Relaxed crystal structures

Gd2NiRuO6 (P21/c), relaxed in r2SCAN+U:
{"group": "P2_1/c", "cell": {"a": 5.31, "b": 5.785, "c": 9.253, "beta": 125.45}, "sites": [["Gd", "4e", 0.2225, 0.0765, 0.7496], ["Ni", "2a", 0, 0, 0], ["Ru", "2d", 0.5, 0, 0.5], ["O", "4e", 0.1345, 0.1929, 0.4462], ["O", "4e", 0.2622, 0.6965, 0.4444], ["O", "4e", 0.3702, 0.0366, 0.2569]]}

La2NiTiO6 (P21/c), relaxed in r2SCAN+U:
{"group": "P2_1/n", "cell": {"a": 5.552, "b": 5.586, "c": 7.856, "beta": 90.03}, "sites": [["La", "4e", 0.493, 0.0351, 0.7492], ["Ni", "2a", 0, 0, 0], ["Ti", "2d", 0, 0, 0.5], ["O", "4e", 0.7214, 0.2068, 0.4596], ["O", "4e", 0.7942, 0.72, 0.4578], ["O", "4e", 0.0777, 0.0174, 0.2571]]}

Y2NiFeO6 (P21/c), relaxed in r2SCAN+U:
{"group": "P2_1/n", "cell": {"a": 5.231, "b": 5.605, "c": 7.499, "beta": 89.62}, "sites": [["Y", "4e", 0.4802, 0.075, 0.7497], ["Ni", "2a", 0, 0, 0], ["Fe", "2d", 0, 0, 0.5], ["O", "4e", 0.6975, 0.1887, 0.4472], ["O", "4e", 0.8087, 0.6961, 0.4447], ["O", "4e", 0.1069, 0.0338, 0.252]]}

Y2NiCrO6 (P21/c), relaxed in r2SCAN+U:
{"group": "P2_1/n", "cell": {"a": 5.213, "b": 5.616, "c": 7.462, "beta": 89.67}, "sites": [["Y", "4e", 0.4799, 0.0734, 0.7501], ["Ni", "2a", 0, 0, 0], ["Cr", "2d", 0, 0, 0.5], ["O", "4e", 0.7032, 0.1828, 0.4492], ["O", "4e", 0.8171, 0.7033, 0.4398], ["O", "4e", 0.1089, 0.0392, 0.2601]]}

CuNi(SeO3)2 (P21/c), relaxed in r2SCAN+U:
{"group": "P2_1/n", "cell": {"a": 5.099, "b": 5.939, "c": 7.429, "beta": 88.48}, "sites": [["Se", "4e", 0.4911, 0.9688, 0.7483], ["Ni", "2a", 0, 0, 0], ["Cu", "2d", 0, 0, 0.5], ["O", "4e", 0.613, 0.1957, 0.4237], ["O", "4e", 0.8773, 0.6917, 0.4291], ["O", "4e", 0.1696, 0.0693, 0.2531]]}

NiMn(SeO3)2 (P21/c), relaxed in r2SCAN+U:
{"group": "P2_1/c", "cell": {"a": 7.764, "b": 5.025, "c": 6.009, "beta": 90.41}, "sites": [["Se", "4e", 0.2389, 0.5183, 0.0235], ["Ni", "2a", 0, 0, 0], ["Mn", "2b", 0.5, 0, 0], ["O", "4e", 0.0724, 0.6414, 0.1839], ["O", "4e", 0.4124, 0.6283, 0.1792], ["O", "4e", 0.2392, 0.1813, 0.0737]]}

CuNi(TeO3)2 (P21/c), relaxed in r2SCAN+U:
{"group": "P2_1/c", "cell": {"a": 7.364, "b": 5.419, "c": 5.987, "beta": 90.53}, "sites": [["Te", "4e", 0.2509, 0.5066, -0.0076], ["Ni", "2a", 0, 0, 0], ["Cu", "2b", 0.5, 0, 0], ["O", "4e", 0.0605, 0.6372, 0.1825], ["O", "4e", 0.4376, 0.5977, 0.2004], ["O", "4e", 0.2503, 0.158, 0.0498]]}

La2NiFeO6 (Pmma), relaxed in r2SCAN+U:
{"group": "Pmma", "cell": {"a": 7.781, "b": 5.463, "c": 5.551}, "sites": [["La", "2e", 0.25, 0, 0.4977], ["La", "2f", 0.25, 0.5, 0.0077], ["Ni", "2a", 0, 0, 0], ["Fe", "2d", 0, 0.5, 0.5], ["O", "2e", 0.25, 0, 0.9263], ["O", "2f", 0.25, 0.5, 0.5741], ["O", "8l", 0.0397, 0.2526, 0.254]]}

Bi2NiFeO6 (Pc), relaxed in r2SCAN+U:
{"group": "Pc", "cell": {"a": 5.492, "b": 5.434, "c": 8.124, "beta": 89.81}, "sites": [["Bi", "2a", 0.088, 0.4912, 0.294], ["Bi", "2a", 0.5964, 0.0052, 0.2939], ["Ni", "2a", 0.0381, 0.0009, 0.017], ["Fe", "2a", 0.5312, 0.4957, 0.0162], ["O", "2a", 0.0025, 0.0668, 0.2638], ["O", "2a", 0.498, 0.4271, 0.2552], ["O", "2a", 0.3122, 0.2311, 0.9618], ["O", "2a", 0.7204, 0.7881, 0.0254], ["O", "2a", 0.7946, 0.2843, 0.9708], ["O", "2a", 0.2343, 0.6892, 0.0254]]}
